Relaxed structures from a DFT study of In on Si's site in Si (Fd-3m)

They can include metastable forms and reference structures, such as a clean host or a free molecule. Learned potentials proposed many of the starting structures, and made any amorphous part.

A periodic cell (InSi255, net moment 1 μB), relaxed in r2SCAN:
256
Lattice="-10.8885 10.8885 10.8885 10.8885 -10.8885 10.8885 10.8885 10.8885 -10.8885" pbc="T T T"
Si 9.527 9.528 -9.527
Si 10.897 8.175 -8.167
Si 8.166 10.888 -8.166
Si 9.541 6.82 -6.805
Si 6.804 14.969 -6.805
Si 5.448 5.449 -5.441
Si 10.89 5.446 -5.445
Si 8.167 8.168 -5.445
Si 8.164 13.61 -5.446
Si 5.443 16.331 -5.443
Si 4.086 4.103 -4.063
Si 9.531 4.086 -4.08
Si 6.807 6.809 -4.081
Si 12.249 6.806 -4.085
Si 4.082 9.527 -4.083
Si 9.524 9.529 -4.085
Si 6.79 12.25 -4.097
Si 4.081 14.97 -4.08
Si 5.448 2.725 -2.717
Si 10.89 2.721 -2.72
Si 8.167 5.446 -2.72
Si 13.605 5.431 -2.735
Si 2.723 5.459 -2.707
Si 5.444 8.169 -2.72
Si 10.886 8.167 -2.723
Si 2.722 10.888 -2.722
Si 8.143 10.889 -2.745
Si 5.442 13.609 -2.724
Si 2.721 16.31 -2.699
Si 4.084 1.362 -1.361
Si 14.971 1.359 -1.361
Si 1.362 4.082 -1.363
Si 6.807 4.085 -1.357
Si 12.249 4.081 -1.36
Si 4.084 6.814 -1.352
Si 9.527 6.807 -1.359
Si 14.971 6.785 -1.382
Si 1.362 9.528 -1.361
Si 6.804 9.528 -1.361
Si 4.083 12.248 -1.36
Si 9.493 12.249 -1.395
Si 6.801 14.974 -1.363
Si 1.359 20.415 -1.361
Si 9.541 1.361 -1.346
Si 1.36 14.957 -1.346
Si -0.001 0 0
Si 5.444 0 0
Si 10.897 -0.001 0.009
Si 16.327 0 0.006
Si 2.722 2.722 0
Si 8.167 2.721 0.002
Si 13.61 2.721 0
Si 0.001 5.443 0.001
Si 5.444 5.446 0.002
Si 10.886 5.443 0.001
Si 16.329 5.444 0.003
Si 13.599 8.146 -0.02
Si 2.722 8.172 0.006
Si 8.167 8.169 0.003
Si 0 10.888 0
Si 5.444 10.889 0
Si 10.845 10.903 -0.038
Si 2.723 13.602 0.009
Si 8.161 13.613 -0.004
Si 0.001 16.331 0.002
Si 4.08 -1.358 1.359
Si 9.527 -1.361 1.362
Si 14.968 -1.363 1.364
Si 1.362 1.36 1.359
Si 6.804 1.36 1.361
Si 12.252 1.361 1.365
Si 17.693 1.359 1.362
Si -1.353 4.075 1.359
Si 4.082 4.083 1.361
Si 9.524 4.081 1.363
Si 14.97 4.08 1.362
Si 1.362 6.805 1.362
Si 6.804 6.805 1.362
Si 12.243 6.801 1.369
Si -1.359 9.529 1.363
Si 4.085 9.53 1.364
Si 9.53 9.529 1.363
Si 1.361 12.246 1.365
Si 6.805 12.251 1.36
Si -1.36 14.974 1.363
Si 4.083 14.971 1.362
Si 1.362 17.695 1.361
Si 5.438 -2.717 2.722
Si 10.888 -2.722 2.722
Si 16.332 -2.723 2.723
Si 2.721 0.001 2.722
Si 8.166 0 2.722
Si 13.609 0 2.723
Si 0.004 2.718 2.724
Si 5.435 2.713 2.721
Si 10.888 2.722 2.723
Si 16.332 2.721 2.722
Si -2.71 5.431 2.727
Si 2.722 5.444 2.722
Si 8.143 5.422 2.723
Si 13.608 5.441 2.725
Si 10.845 8.128 2.737
Si 0 8.166 2.722
Si 5.444 8.166 2.723
Si -2.72 10.891 2.725
Si 2.722 10.889 2.723
Si 8.164 10.887 2.721
Si 0 13.611 2.723
Si 5.444 13.611 2.722
Si 2.722 16.333 2.722
Si -2.7 16.356 2.723
Si 4.082 -4.083 4.082
Si 14.972 -4.084 4.085
Si 1.364 -1.357 4.083
Si 6.805 -1.361 4.082
Si 12.25 -1.363 4.082
Si 17.692 -1.361 4.082
Si -1.362 1.36 4.083
Si 4.078 1.358 4.083
Si 9.526 1.36 4.083
Si 14.967 1.361 4.08
Si 1.361 4.084 4.083
Si 6.79 4.069 4.083
Si 12.246 4.081 4.087
Si -1.359 6.806 4.084
Si 4.083 6.806 4.082
Si 9.493 6.771 4.083
Si 14.964 6.801 4.09
Si -4.079 9.535 4.09
Si 1.361 9.532 4.08
Si 6.805 9.526 4.085
Si 4.085 12.248 4.082
Si -1.36 12.253 4.087
Si -4.05 15.005 4.083
Si 1.361 14.972 4.083
Si 12.163 9.404 4.17
Si 2.722 -2.722 5.444
Si 8.167 -2.722 5.443
Si 13.61 -2.722 5.445
Si -0.001 0 5.444
Si 5.444 0 5.444
Si 10.892 0.002 5.44
Si 16.324 -0.001 5.436
Si 2.721 2.722 5.444
Si 8.164 2.721 5.443
Si 13.61 2.722 5.445
Si 0 5.446 5.443
Si 5.442 5.443 5.443
Si 10.883 5.44 5.449
Si -2.721 8.167 5.446
Si 2.723 8.175 5.436
Si 8.161 8.162 5.447
Si 0 10.889 5.445
Si 5.444 10.888 5.445
Si -2.719 13.615 5.449
Si 2.72 13.606 5.44
Si 5.443 16.332 5.443
Si 13.595 8.128 5.487
Si -5.406 10.903 5.487
Si 10.867 10.872 5.466
Si 6.806 -4.085 6.803
Si 12.251 -4.086 6.804
Si 4.081 -1.36 6.803
Si 9.535 -1.363 6.797
Si 1.357 1.364 6.804
Si 6.804 1.361 6.803
Si 12.25 1.36 6.806
Si -1.364 4.086 6.801
Si 4.081 4.086 6.803
Si 9.524 4.079 6.808
Si -4.085 6.807 6.805
Si 1.36 6.82 6.791
Si 6.801 6.803 6.808
Si 12.249 6.771 6.839
Si -1.36 9.529 6.808
Si 4.083 9.528 6.805
Si 9.507 9.524 6.825
Si -4.05 12.249 6.839
Si 1.361 12.249 6.806
Si 6.807 12.248 6.804
Si 4.084 14.963 6.797
Si 2.721 5.467 8.144
Si 8.166 -5.445 8.166
Si 5.441 -2.719 8.167
Si 10.889 -2.722 8.165
Si 2.719 0.002 8.164
Si 8.179 0.005 8.153
Si -0.005 2.727 8.162
Si 5.443 2.724 8.165
Si 10.889 2.721 8.168
Si -2.724 5.446 8.166
Si 8.164 5.443 8.168
Si -5.447 8.169 8.166
Si 0.001 8.168 8.165
Si 5.441 8.166 8.168
Si 10.885 8.162 8.171
Si -8.166 10.887 8.169
Si -2.7 10.889 8.19
Si 2.722 10.888 8.166
Si 8.151 10.887 8.181
Si 5.443 13.609 8.165
Si 6.806 -6.808 9.526
Si 9.529 -4.085 9.526
Si 1.354 -1.354 9.523
Si 6.825 -1.361 9.507
Si 4.075 1.367 9.523
Si 9.529 1.361 9.528
Si 1.361 4.117 9.494
Si 6.803 4.083 9.529
Si -6.807 6.805 9.528
Si -1.364 6.809 9.525
Si 4.082 6.806 9.527
Si 9.525 6.803 9.532
Si -4.083 9.528 9.528
Si 1.362 9.527 9.528
Si 6.796 9.526 9.537
Si 8.167 -8.168 10.889
Si 8.166 -2.719 10.892
Si 5.464 0.011 10.868
Si 8.167 2.724 10.89
Si 2.707 2.765 10.85
Si -5.447 5.446 10.889
Si -0.003 5.449 10.884
Si 5.441 5.443 10.891
Si -8.167 8.166 10.888
Si -2.724 8.169 10.889
Si 2.721 8.166 10.889
Si 8.164 8.166 10.891
Si 4.195 -1.473 12.138
Si 1.274 1.447 12.126
Si -1.381 4.103 12.247
Si -4.093 6.814 12.248
Si 1.359 6.805 12.249
Si 6.825 -4.104 12.25
Si 6.809 1.367 12.257
Si 4.081 4.08 12.251
Si 6.805 6.806 12.251
Si 5.464 -2.743 13.622
In 2.699 0.022 13.633
Si -0.022 2.743 13.594
Si 5.482 2.765 13.626
Si 2.723 5.446 13.61
Si -2.737 5.459 13.61
Si -1.351 1.353 14.963
Si -4.081 4.082 14.97
Si 1.369 4.072 14.963
Si -1.36 6.803 14.97
Si 4.206 1.447 15.058
Si -2.718 2.717 16.328
Si 0.004 5.439 16.328
Si 2.738 2.743 16.354
Si 4.081 -1.36 17.691
Si 1.369 1.353 17.683
Si -1.357 4.079 17.689
Si 0.004 2.717 19.05
Si -1.36 1.359 20.414

A periodic cell (InSi255, charge -1), relaxed in r2SCAN:
256
Lattice="-10.8885 10.8885 10.8885 10.8885 -10.8885 10.8885 10.8885 10.8885 -10.8885" pbc="T T T"
Si 9.527 9.528 -9.527
Si 10.895 8.174 -8.166
Si 8.165 10.888 -8.166
Si 9.539 6.818 -6.805
Si 6.804 9.527 -6.805
Si 5.447 5.446 -5.44
Si 10.89 5.447 -5.443
Si 8.168 8.169 -5.443
Si 8.162 13.611 -5.446
Si 4.078 4.11 -4.056
Si 9.529 4.085 -4.081
Si 6.806 6.808 -4.081
Si 12.249 6.805 -4.081
Si 4.081 9.527 -4.083
Si 9.526 9.528 -4.081
Si 6.791 12.249 -4.096
Si 4.081 14.973 -4.083
Si 5.447 2.726 -2.72
Si 10.89 2.723 -2.719
Si 8.168 5.447 -2.719
Si 13.612 5.425 -2.741
Si 2.723 5.464 -2.702
Si 5.444 8.169 -2.719
Si 10.892 8.171 -2.717
Si 2.721 10.888 -2.722
Si 8.146 10.891 -2.741
Si 5.441 13.611 -2.724
Si 2.719 16.313 -2.702
Si 4.083 1.362 -1.363
Si 14.97 1.361 -1.36
Si 1.36 4.083 -1.362
Si 6.806 4.085 -1.358
Si 12.249 4.084 -1.36
Si 17.694 4.08 -1.362
Si 9.529 6.808 -1.358
Si 14.967 6.778 -1.387
Si 1.359 9.528 -1.36
Si 6.805 9.528 -1.36
Si 4.082 12.249 -1.36
Si 9.499 12.246 -1.387
Si 6.801 14.973 -1.362
Si 9.539 1.361 -1.347
Si 4.082 6.818 -1.347
Si 1.36 14.959 -1.348
Si 5.443 0.001 -0.001
Si 10.895 -0.001 0.009
Si 16.323 0 0.009
Si 2.722 2.722 -0.001
Si 8.168 2.723 0.003
Si 13.61 2.724 0.001
Si 0.001 5.442 0
Si 5.444 5.447 0.003
Si 10.892 5.449 0.005
Si 13.628 8.137 -0.029
Si 2.72 8.174 0.009
Si 8.17 8.171 0.005
Si 5.445 10.889 0.001
Si 10.858 10.907 -0.029
Si 2.721 13.602 0.009
Si -0.002 16.33 0.003
Si 4.078 -1.357 1.36
Si 9.527 -1.362 1.362
Si 14.967 -1.363 1.365
Si 1.364 1.357 1.36
Si 6.804 1.36 1.361
Si 12.252 1.363 1.365
Si 17.692 1.361 1.362
Si -1.349 4.07 1.362
Si 4.081 4.083 1.361
Si 9.526 4.084 1.362
Si 14.971 4.086 1.361
Si 1.359 6.806 1.362
Si 6.805 6.805 1.362
Si 12.251 6.814 1.365
Si 4.084 9.531 1.365
Si 9.535 9.531 1.365
Si 1.358 12.246 1.365
Si 6.807 12.25 1.361
Si -1.363 14.972 1.362
Si 4.083 14.971 1.362
Si 1.361 17.694 1.361
Si 5.435 -2.714 2.723
Si 16.331 -2.724 2.724
Si 2.721 0 2.723
Si 8.165 0 2.723
Si 13.609 0 2.723
Si 0.007 2.714 2.723
Si 5.435 2.714 2.722
Si 10.888 2.724 2.724
Si 16.331 2.724 2.722
Si -2.704 5.425 2.72
Si 2.721 5.444 2.723
Si 8.146 5.425 2.725
Si 13.609 5.447 2.723
Si 10.858 8.137 2.741
Si -0.003 8.167 2.722
Si 5.445 8.167 2.724
Si 2.721 10.888 2.723
Si 8.168 10.888 2.723
Si -0.003 13.61 2.724
Si 5.445 13.61 2.722
Si 2.721 16.333 2.723
Si -2.704 16.352 2.725
Si 4.081 -4.083 4.084
Si 9.526 -4.085 4.083
Si 14.971 -4.086 4.085
Si 1.364 -1.357 4.085
Si 6.804 -1.36 4.084
Si 12.252 -1.363 4.08
Si -1.362 1.36 4.084
Si 4.078 1.357 4.085
Si 9.527 1.361 4.083
Si 14.967 1.363 4.08
Si -4.085 4.084 4.083
Si 1.361 4.083 4.084
Si 6.791 4.07 4.084
Si 12.248 4.086 4.084
Si -1.364 6.805 4.083
Si 4.082 6.806 4.083
Si 9.499 6.778 4.08
Si 1.358 9.531 4.08
Si 6.807 9.527 4.084
Si 4.084 12.246 4.08
Si -1.365 12.25 4.085
Si -4.058 14.998 4.08
Si 1.359 14.971 4.083
Si 12.156 9.435 4.175
Si 2.722 -2.722 5.446
Si 8.168 -2.723 5.442
Si 13.61 -2.724 5.445
Si -0.001 0.001 5.446
Si 5.443 -0.001 5.447
Si 10.895 0 5.437
Si 16.323 0 5.437
Si 2.72 2.722 5.447
Si 8.162 2.72 5.446
Si 13.608 2.724 5.444
Si -0.002 5.447 5.442
Si 5.441 5.441 5.446
Si 10.884 5.442 5.448
Si -2.728 8.171 5.44
Si 2.721 8.174 5.437
Si 8.163 8.163 5.448
Si -0.003 10.889 5.445
Si 5.445 10.887 5.444
Si -2.722 13.614 5.448
Si 2.721 13.602 5.437
Si 5.444 16.33 5.442
Si 13.591 8.137 5.474
Si -5.416 10.907 5.474
Si 10.858 10.87 5.474
Si 6.806 -4.085 6.803
Si 12.249 -4.084 6.806
Si 4.083 -1.362 6.808
Si 9.539 -1.361 6.793
Si 1.359 1.362 6.808
Si 6.804 1.36 6.807
Si 12.249 1.362 6.805
Si -1.364 4.085 6.803
Si 4.081 4.083 6.807
Si 9.525 4.08 6.807
Si -4.087 6.808 6.803
Si 1.36 6.818 6.793
Si 6.801 6.804 6.807
Si 12.252 6.779 6.832
Si -1.364 9.528 6.806
Si 4.082 9.528 6.806
Si 9.5 9.531 6.832
Si -4.058 12.246 6.833
Si 1.359 12.249 6.806
Si 6.805 12.249 6.806
Si 4.082 14.959 6.793
Si 8.185 -0.002 8.147
Si 2.719 5.464 8.148
Si 8.168 -5.447 8.164
Si 5.447 -2.726 8.165
Si 10.89 -2.723 8.164
Si 2.721 0 8.169
Si -0.005 2.726 8.165
Si 5.438 2.717 8.172
Si 10.887 2.72 8.17
Si -2.726 5.447 8.164
Si 8.163 5.442 8.169
Si -5.45 8.171 8.162
Si -0.002 8.169 8.164
Si 5.441 8.166 8.17
Si 10.884 8.163 8.168
Si -2.704 10.891 8.186
Si 2.721 10.888 8.167
Si 8.146 10.886 8.186
Si 5.444 13.608 8.164
Si 9.526 -9.528 9.527
Si 9.529 -4.085 9.526
Si 1.363 -1.358 9.537
Si 6.831 -1.357 9.501
Si 4.079 1.358 9.537
Si 9.525 1.36 9.528
Si 1.364 4.11 9.501
Si 6.801 4.08 9.531
Si -6.807 6.805 9.527
Si -1.364 6.808 9.526
Si 4.081 6.804 9.528
Si 9.525 6.804 9.531
Si -4.084 9.528 9.527
Si 1.361 9.527 9.528
Si 6.791 9.527 9.541
Si 12.248 9.527 9.525
Si 8.168 -8.169 10.888
Si 5.446 -5.446 10.885
Si 8.167 -2.726 10.885
Si 5.472 -0.018 10.86
Si 10.885 -0.001 10.889
Si -2.725 2.726 10.885
Si 8.16 2.717 10.894
Si 2.703 2.751 10.86
Si -5.448 5.447 10.888
Si -0.005 5.446 10.885
Si 5.438 5.439 10.894
Si -8.168 8.167 10.887
Si -2.726 8.169 10.888
Si 2.72 8.164 10.889
Si 8.163 8.166 10.891
Si 4.174 -1.453 12.158
Si 9.524 -1.362 12.249
Si 1.268 1.453 12.158
Si 1.359 6.803 12.249
Si 6.831 -4.11 12.254
Si 6.795 1.358 12.253
Si -1.389 4.11 12.254
Si 4.079 4.074 12.253
Si -4.097 6.818 12.25
Si 6.804 6.804 12.251
Si 5.472 -2.751 13.593
In 2.721 0 13.611
Si 8.163 0 13.611
Si -0.03 2.751 13.593
Si 5.472 2.751 13.629
Si 2.721 5.441 13.611
Si -2.743 5.464 13.609
Si -0.001 8.164 13.61
Si 4.079 -4.074 14.969
Si 6.795 -1.358 14.969
Si -1.353 1.358 14.969
Si -4.083 4.083 14.971
Si 1.363 4.074 14.969
Si 4.174 1.453 15.064
Si 5.438 -5.439 16.328
Si -2.718 2.717 16.328
Si 0.004 5.439 16.329
Si 2.739 2.751 16.362
Si 4.079 -1.358 17.685
Si 1.363 1.358 17.685
Si -1.359 4.08 17.692
Si 2.721 0 19.053
Si 0.004 2.717 19.05
Si -0.001 -0.001 21.776
